Relaxed point defects in AlGaAsSb (I212121)

Each is one defect in a periodic cell, named by the atoms that it adds and removes. Nearby atoms may have rearranged, and its site needn't be the most stable one. Unless it was free, the lattice is the bulk crystal's, which may come from another functional.

One interstitial Ga atom (Al32As32Ga33Sb32, charge +3), relaxed in r2SCAN+rVV10:
129
Lattice="0 -11.7968 -11.7487 0 11.7968 -11.7487 11.7989 0 -11.7487" pbc="T T T"
As 11.776 1.437 -33.747
Sb 8.851 1.465 -30.83
As 11.784 4.404 -30.82
Ga 10.33 -0.146 -29.37
As 8.867 -1.472 -27.893
Sb 5.916 1.482 -27.887
Sb 11.797 1.465 -27.89
Al 10.167 -2.96 -26.427
Al 7.552 0.004 -26.43
Al 10.163 2.953 -26.436
As 8.855 -4.426 -24.953
Sb 5.919 -1.483 -24.977
As 2.98 1.441 -24.976
As 8.864 1.475 -24.96
Sb 5.927 4.406 -24.988
As 8.893 7.353 -24.989
Ga 10.3 -5.764 -23.475
Ga 7.377 -3.098 -23.492
Ga 4.435 0.098 -23.495
Ga 10.333 0.143 -23.496
Ga 7.389 2.793 -23.509
Ga 10.37 6.043 -23.505
As 5.906 1.466 -22.061
Sb 8.887 4.403 -22.066
Sb 8.839 -7.382 -22.019
As 5.908 -4.426 -22.032
As 11.778 -4.404 -22.043
Sb 2.96 -1.494 -22.023
Sb 8.846 -1.464 -22.035
Sb 8.864 10.324 -21.992
Al 10.467 -8.847 -20.556
Al 7.203 -5.903 -20.56
Al 4.601 -2.96 -20.561
Al 10.468 -2.941 -20.562
Al 1.323 -0.039 -20.56
Al 7.202 -0.01 -20.563
Al 4.588 2.869 -20.568
Al 10.519 2.957 -20.558
Ga 4.476 5.883 -20.557
Al 7.361 5.897 -20.552
Al 10.527 8.845 -20.56
As 5.908 -7.374 -19.082
Sb 2.962 -4.43 -19.101
Sb 8.84 -4.419 -19.108
As 0.01 -1.48 -19.071
As 5.902 -1.48 -19.093
As 11.796 -1.461 -19.106
Sb 2.922 1.476 -19.09
Sb 8.873 1.46 -19.124
As 5.944 4.375 -19.073
Sb 8.893 7.402 -19.054
As 5.918 10.341 -19.05
Ga 7.376 -8.701 -17.626
Ga 4.429 -6.043 -17.637
Ga 10.292 -6.04 -17.646
Ga 1.496 -2.818 -17.633
Ga 7.373 -2.811 -17.633
Ga 4.43 -0.153 -17.646
Ga 10.329 -0.137 -17.615
Ga 1.456 3.078 -17.611
Ga 10.366 5.749 -17.616
Ga 7.398 9.009 -17.606
Ga 7.498 2.992 -17.516
Ga 4.447 5.721 -17.502
As 2.96 -7.375 -16.173
As 8.851 -7.376 -16.161
Sb 5.899 -4.425 -16.168
As 2.95 -1.462 -16.176
As 8.851 -1.481 -16.173
Sb 0.009 7.335 -16.163
Sb 0.015 -4.416 -16.149
Sb 5.877 1.456 -16.139
As 2.929 4.386 -16.132
As 8.892 4.444 -16.127
Sb 5.932 7.39 -16.137
As 2.988 10.34 -16.148
Al 4.255 -8.843 -14.702
Al 1.657 -5.903 -14.713
Al 7.542 -5.884 -14.713
Al 4.266 -2.942 -14.727
Al 10.179 -2.933 -14.708
Al 1.651 0 -14.684
Al 7.565 0 -14.691
Al 4.266 2.938 -14.652
Al 10.178 2.922 -14.672
Al 1.657 5.901 -14.664
Al 7.545 5.888 -14.659
Al 4.262 8.836 -14.667
As 2.931 -4.389 -13.25
Sb 0.017 -7.347 -13.208
Sb 0.002 -1.47 -13.223
Sb 5.88 -1.466 -13.231
As 2.954 1.461 -13.198
As 8.848 1.473 -13.198
Sb 0.014 4.412 -13.223
Sb 5.9 4.424 -13.209
As 2.961 7.369 -13.201
Sb 0.016 10.305 -13.218
Ga 1.349 -9.165 -11.87
Ga 4.432 -5.73 -11.878
Ga 7.491 -3.004 -11.857
Ga 1.457 -3.086 -11.76
Ga 10.327 0.121 -11.774
Ga 4.433 0.154 -11.729
Ga 1.487 2.808 -11.742
Ga 7.368 2.808 -11.744
Ga 4.433 6.041 -11.736
Ga 1.486 8.696 -11.744
Sb 2.865 -7.381 -10.373
As 5.917 -4.383 -10.285
Sb 2.926 -1.469 -10.292
As 0.005 1.478 -10.288
As 5.904 1.478 -10.276
Sb 2.96 4.422 -10.28
As 0.019 7.368 -10.281
Al 1.22 -5.899 -8.817
Al 4.584 -2.85 -8.797
Al 1.32 0.023 -8.812
Al 7.205 0.012 -8.807
Al 4.6 2.964 -8.813
Al 1.328 5.893 -8.814
Sb 2.962 1.487 -7.356
Sb 2.896 -4.415 -7.286
As 0.019 4.427 -7.339
Ga 4.43 -0.098 -5.876
Ga 1.489 3.093 -5.886
Ga 1.363 -2.666 -5.745
Sb 0.015 1.481 -4.415
Al 1.626 -0.005 -2.945

Ga in place of one Sb atom (Al32As32Ga33Sb31, charge -2), relaxed in r2SCAN+rVV10:
128
Lattice="0 -11.7968 -11.7487 0 11.7968 -11.7487 11.7989 0 -11.7487" pbc="T T T"
As 11.786 -1.457 -30.815
Sb 8.893 1.445 -30.8
Ga 10.512 0.005 -29.203
As 8.889 -1.442 -27.926
Sb 5.918 1.484 -27.9
As 8.852 4.423 -27.892
Sb 11.797 7.36 -27.902
Al 10.235 2.839 -26.557
Al 10.157 -2.921 -26.433
Al 7.576 0.003 -26.437
As 8.856 -4.418 -24.962
Sb 5.908 -1.464 -24.983
As 2.951 1.476 -24.955
As 8.859 1.504 -24.969
Sb 5.904 4.423 -24.962
Sb 11.768 4.401 -25.009
As 8.852 7.373 -24.955
Ga 10.322 -5.753 -23.492
Ga 7.372 -3.087 -23.502
Ga 4.433 0.135 -23.496
Ga 10.334 0.144 -23.538
Ga 7.378 2.786 -23.498
Ga 10.353 6.026 -23.516
Sb 8.853 -7.376 -22.024
As 5.899 -4.424 -22.036
Sb 2.949 -1.47 -22.025
Sb 8.858 -1.463 -22.043
As 0.002 1.473 -22.01
As 5.89 1.479 -22.02
Sb 2.947 4.424 -22.011
Sb 8.85 4.427 -22.033
As 5.903 7.374 -22.025
As 11.797 7.372 -22.03
Sb 8.854 10.323 -22.011
Al 7.211 -5.899 -20.562
Al 4.587 -2.948 -20.562
Al 10.482 -2.944 -20.568
Al 7.207 -0.007 -20.567
Al 10.489 2.951 -20.57
Al 7.216 5.893 -20.551
Al 10.482 -8.839 -20.529
Al 1.322 -0.007 -20.527
Al 4.565 2.929 -20.531
Al 10.516 8.864 -20.544
As 5.903 -7.374 -19.086
Sb 2.945 -4.424 -19.094
Sb 8.854 -4.423 -19.094
As 5.897 -1.473 -19.086
Sb 2.912 1.508 -19.051
Sb 8.844 1.478 -19.098
As 0.019 4.409 -19.068
As 5.892 4.425 -19.08
Sb 2.955 7.365 -19.094
Sb 8.851 7.386 -19.092
As 5.914 10.324 -19.08
Ga 7.412 -8.704 -17.641
Ga 10.32 -6.067 -17.634
Ga 4.428 -6.035 -17.63
Ga 1.481 -2.781 -17.632
Ga 7.371 -2.812 -17.63
Ga 4.39 -0.144 -17.639
Ga 10.321 -0.14 -17.629
Ga 7.364 3.087 -17.615
Ga 4.405 5.736 -17.594
Ga 10.325 5.769 -17.619
Ga 7.402 9.014 -17.591
Ga 1.298 2.95 -17.457
As 2.954 -7.372 -16.158
Sb 0.005 -4.411 -16.151
As 8.847 -1.475 -16.16
Sb 5.883 1.468 -16.152
As 2.918 4.395 -16.179
As 8.849 4.425 -16.155
Sb 5.903 7.374 -16.163
Sb 5.899 -4.423 -16.143
As 2.946 -1.47 -16.141
Ga 0.003 1.481 -16.059
Al 1.564 0.115 -14.808
Al 4.269 -8.852 -14.686
Al 1.639 -5.89 -14.688
Al 7.547 -5.901 -14.69
Al 10.162 -2.957 -14.691
Al 4.252 -2.944 -14.689
Al 7.531 0.005 -14.687
Al 4.227 2.95 -14.688
Al 10.16 2.949 -14.681
Al 1.647 5.872 -14.688
Al 7.535 5.908 -14.684
Al 4.267 8.84 -14.685
Sb 0.035 -1.447 -13.258
Sb 0.004 -7.371 -13.216
As 2.95 -4.422 -13.203
Sb 5.897 -1.472 -13.213
As 2.943 1.448 -13.22
As 8.85 1.473 -13.207
Sb 5.895 4.417 -13.232
As 2.946 7.369 -13.216
Sb 0 10.319 -13.218
Ga 1.449 -3.074 -11.765
Ga 1.465 2.806 -11.791
Ga 4.425 6.036 -11.753
Ga 1.47 -8.992 -11.733
Ga 4.424 -5.762 -11.743
Ga 7.379 -3.084 -11.745
Ga 10.332 0.143 -11.736
Ga 4.424 0.165 -11.748
Ga 7.37 2.816 -11.747
Ga 1.48 8.702 -11.743
As 0.004 -4.42 -10.28
Sb 2.954 -1.477 -10.283
As 0.001 1.475 -10.293
As 5.912 1.472 -10.271
Sb 2.94 4.411 -10.294
Al 1.288 -5.91 -8.795
Al 4.591 -2.94 -8.802
Al 1.312 0 -8.822
Al 7.238 0.024 -8.782
Al 4.592 2.957 -8.819
Al 1.316 5.894 -8.819
As 0.003 -1.475 -7.339
Sb 2.958 1.472 -7.348
As -0.001 4.425 -7.338
Ga 1.476 -2.819 -5.873
Ga 4.44 -0.137 -5.866
Ga 1.482 3.09 -5.881
As 2.953 -1.475 -4.409
Sb 0.002 1.475 -4.403
Al 1.642 0 -2.933

Ga in place of one As atom (Al32As31Ga33Sb32, charge -2), relaxed in r2SCAN+rVV10:
128
Lattice="0 -11.7968 -11.7487 0 11.7968 -11.7487 11.7989 0 -11.7487" pbc="T T T"
Ga 11.797 1.474 -33.702
Ga 10.316 -0.139 -29.412
Sb 11.792 -4.442 -27.888
As 8.853 -1.471 -27.918
Sb 5.91 1.473 -27.908
Sb 11.796 1.471 -27.919
Al 10.15 -2.957 -26.444
Al 7.533 -0.009 -26.44
Al 10.159 2.941 -26.446
As 8.849 -4.431 -24.964
Sb 5.889 -1.475 -24.971
Sb 11.796 -1.481 -24.977
As 8.843 1.471 -24.964
Sb 11.795 4.423 -24.974
Ga 10.323 -5.8 -23.513
Ga 7.365 -3.098 -23.512
Ga 4.39 0.137 -23.504
Ga 10.321 0.134 -23.503
Ga 7.351 2.804 -23.504
Ga 10.325 6.048 -23.495
Sb 8.826 -7.365 -22.006
As 5.897 -4.428 -22.038
As 11.788 -4.442 -22.04
Sb 2.962 -1.494 -22.001
Sb 8.84 -1.481 -22.03
As 5.879 1.469 -22.037
As 11.797 1.471 -22.034
Sb 8.838 4.421 -22.033
Al 10.534 -8.826 -20.586
Al 7.197 -5.901 -20.572
Al 4.597 -2.955 -20.571
Al 10.488 -2.957 -20.567
Al 1.251 -0.03 -20.584
Al 7.195 -0.002 -20.566
Al 4.545 2.954 -20.578
Al 10.479 2.951 -20.563
Al 7.194 5.891 -20.559
Al 10.481 8.873 -20.572
Sb 8.861 -10.297 -19.124
As 5.902 -7.379 -19.08
As 11.776 -7.34 -19.061
Sb 2.951 -4.424 -19.092
Sb 8.848 -4.429 -19.096
As 0.013 -1.514 -19.057
As 5.893 -1.475 -19.081
As 11.795 -1.478 -19.086
Sb 2.931 1.44 -19.124
Sb 8.842 1.471 -19.096
As 5.882 4.409 -19.095
As 11.797 4.418 -19.083
Sb 8.846 7.374 -19.114
Ga 1.474 3.083 -17.667
Ga 7.392 -8.735 -17.637
Ga 4.419 -6.047 -17.623
Ga 10.337 -6.023 -17.603
Ga 1.458 -2.831 -17.602
Ga 7.381 -2.806 -17.628
Ga 4.404 -0.12 -17.639
Ga 10.322 -0.14 -17.613
Ga 7.362 3.091 -17.623
Ga 4.412 5.753 -17.636
Ga 10.311 5.763 -17.63
Ga 7.376 8.986 -17.631
As 2.949 -7.378 -16.15
As 8.845 -7.373 -16.16
Sb 5.903 -4.428 -16.151
As 2.952 -1.481 -16.16
As 8.846 -1.478 -16.151
Sb 5.885 1.468 -16.16
As 2.938 4.412 -16.172
As 8.844 4.423 -16.167
Sb 5.891 7.368 -16.164
Sb 11.795 1.468 -16.134
Sb 0 7.386 -16.138
Al 4.266 -8.873 -14.695
Al 1.618 -5.914 -14.672
Al 7.54 -5.903 -14.677
Al 4.258 -2.954 -14.68
Al 10.176 -2.939 -14.668
Al 1.634 0.001 -14.698
Al 7.527 0.015 -14.696
Al 4.256 2.95 -14.695
Al 10.148 2.956 -14.67
Al 1.64 5.897 -14.695
Al 7.532 5.898 -14.694
Al 4.254 8.839 -14.691
As 2.959 -10.316 -13.237
Sb 0.027 -7.403 -13.209
Sb 5.883 -7.368 -13.22
As 2.953 -4.438 -13.211
As 8.846 -4.419 -13.208
Sb 5.912 -1.489 -13.22
Sb 11.769 -1.454 -13.205
As 2.95 1.47 -13.215
As 8.835 1.459 -13.239
Sb 5.9 4.415 -13.223
As 2.94 7.37 -13.214
Ga 1.468 -3.108 -11.752
Ga 4.443 0.138 -11.756
Ga 1.474 2.809 -11.754
Ga 7.399 2.799 -11.761
Ga 4.428 6.041 -11.763
Ga 1.468 8.736 -11.759
Ga 1.399 -9.129 -11.695
Ga 4.406 -5.771 -11.709
Ga 7.391 -3.086 -11.709
Ga 10.395 0.271 -11.691
Sb 2.914 -7.405 -10.333
As 5.898 -4.427 -10.286
Sb 2.952 -1.48 -10.29
Sb 8.879 -1.453 -10.328
As 5.911 1.472 -10.287
Sb 2.955 4.423 -10.28
As 0.005 7.379 -10.283
Al 1.309 -5.935 -8.83
Al 4.595 -2.95 -8.814
Al 1.313 -0.01 -8.816
Al 7.244 -0.015 -8.828
Al 4.598 2.944 -8.814
Al 1.309 5.896 -8.811
Sb 2.942 -4.431 -7.369
As 5.907 -1.47 -7.346
Sb 2.951 1.47 -7.346
Ga 1.482 -2.82 -5.881
Ga 4.431 -0.148 -5.874
Ga 1.471 3.079 -5.861
As 2.948 -1.48 -4.418
Al 1.643 -0.017 -2.918
